Relaxed surfaces of Pt3In2 (P63/mmc)

Miller indices refer to the conventional cell with roughly a = 5.6 Å, c = 13.8 Å. A slab's termination, or an adsorbate's site, needn't be the most stable one. Unless it was free, the lattice is the bulk crystal's, which may come from another functional.

A (0001) slab (8 In and 12 Pt atoms), relaxed in RPBE:
20
Lattice="5.701 0 0 -2.8505 4.9372 0 0 0 26.115" pbc="T T F"
In 0 3.291 7.05
Pt 1.425 0.823 7.333
Pt 4.276 0.823 7.333
Pt 2.851 3.292 7.333
In 0 0 9.524
In 2.851 1.646 9.539
Pt 1.413 0.816 11.764
Pt 4.288 0.816 11.764
Pt 2.851 3.305 11.764
In 0 3.291 11.912
In 2.851 1.646 14.203
Pt 0 1.632 14.351
Pt -1.437 4.121 14.351
Pt 1.437 4.121 14.351
In 0 0 16.591
In 0 3.291 16.576
Pt 0 1.645 18.782
Pt -1.426 4.115 18.782
Pt 1.426 4.115 18.782
In 2.851 1.646 19.065

A (0001) slab with CO added as an adsorbate (1 C, 8 In, 1 O and 12 Pt atoms), relaxed in RPBE with the first 14 atoms held:
22
Lattice="5.701 0 0 -2.8505 4.9372 0 0 0 26.115" pbc="T T F"
In 0 3.291 5.8
Pt 1.425 0.823 6.083
Pt 4.276 0.823 6.083
Pt 2.851 3.292 6.083
In 0 0 8.274
In 2.851 1.646 8.289
Pt 1.413 0.816 10.514
Pt 4.288 0.816 10.514
Pt 2.851 3.305 10.514
In 0 3.291 10.662
In 2.851 1.646 12.953
Pt 0 1.632 13.101
Pt -1.437 4.121 13.101
Pt 1.437 4.121 13.101
In 0.001 3.292 15.332
In 2.848 4.937 15.323
Pt 0.001 1.618 17.688
Pt -1.449 4.127 17.684
Pt 1.449 4.129 17.693
In 2.851 1.645 17.874
C 0.002 3.29 19.017
O -0.006 3.29 20.21

A (0001) slab with CO added as an adsorbate (1 C, 8 In, 1 O and 12 Pt atoms), relaxed in RPBE with the first 14 atoms held:
22
Lattice="5.701 0 0 -2.8505 4.9372 0 0 0 26.115" pbc="T T F"
In 0 3.291 5.8
Pt 1.425 0.823 6.083
Pt 4.276 0.823 6.083
Pt 2.851 3.292 6.083
In 0 0 8.274
In 2.851 1.646 8.289
Pt 1.413 0.816 10.514
Pt 4.288 0.816 10.514
Pt 2.851 3.305 10.514
In 0 3.291 10.662
In 2.851 1.646 12.953
Pt 0 1.632 13.101
Pt -1.437 4.121 13.101
Pt 1.437 4.121 13.101
In -0.047 3.318 15.324
In -2.795 4.905 15.347
Pt -0.01 1.649 17.495
Pt 1.419 4.116 17.495
In 2.843 1.65 17.625
Pt -1.427 4.118 17.811
C -1.423 4.108 19.715
O -1.43 4.106 20.874
